Relaxed structures: I41/amd Sn(110) on I4/mcm Mo2B(211)

5 cells of Sn(110) on 2 of Mo2B(211), with [1-10] along [11-3]; the film is strained by +2.5% and −1.6% in the plane and +0.0% along its normal. The learned potential PET-MAD placed the film on the substrate, for up to three pairs of terminations. DFT then relaxed up to 6 Å on each side of the interface, with the rest of the substrate held and the rest of the film rigid, and the same atoms of each slab alone.

The strained slab of I41/amd Sn(110) alone (Sn30), relaxed in r2SCAN+rVV10:
30
Lattice="3.7016 7.242 0 -5.4545 7.242 0 0 0 24" pbc="T T F"
Sn -0.456 0.823 6.86
Sn -0.066 5.168 6.858
Sn -2.99 6.617 6.861
Sn 0.324 9.513 6.858
Sn -2.598 10.963 6.859
Sn 0.476 2.894 8.774
Sn -2.447 4.341 8.774
Sn 0.864 7.239 8.774
Sn -2.058 8.689 8.774
Sn -1.669 13.032 8.777
Sn 1.659 4.6 10.995
Sn -1.262 6.048 10.994
Sn -4.184 7.496 10.995
Sn 2.049 8.945 10.994
Sn -0.873 10.394 10.995
Sn -0.921 3.822 12.998
Sn -3.843 5.27 12.998
Sn 2.391 6.718 12.998
Sn -0.531 8.167 12.998
Sn -3.453 9.615 12.998
Sn 0.345 0.921 15.101
Sn 0.735 5.266 15.101
Sn -2.187 6.715 15.101
Sn 1.125 9.612 15.101
Sn -1.798 11.06 15.101
Sn 0.569 3.093 17.115
Sn -2.353 4.542 17.115
Sn 0.959 7.439 17.115
Sn -1.964 8.887 17.115
Sn -1.574 13.232 17.115
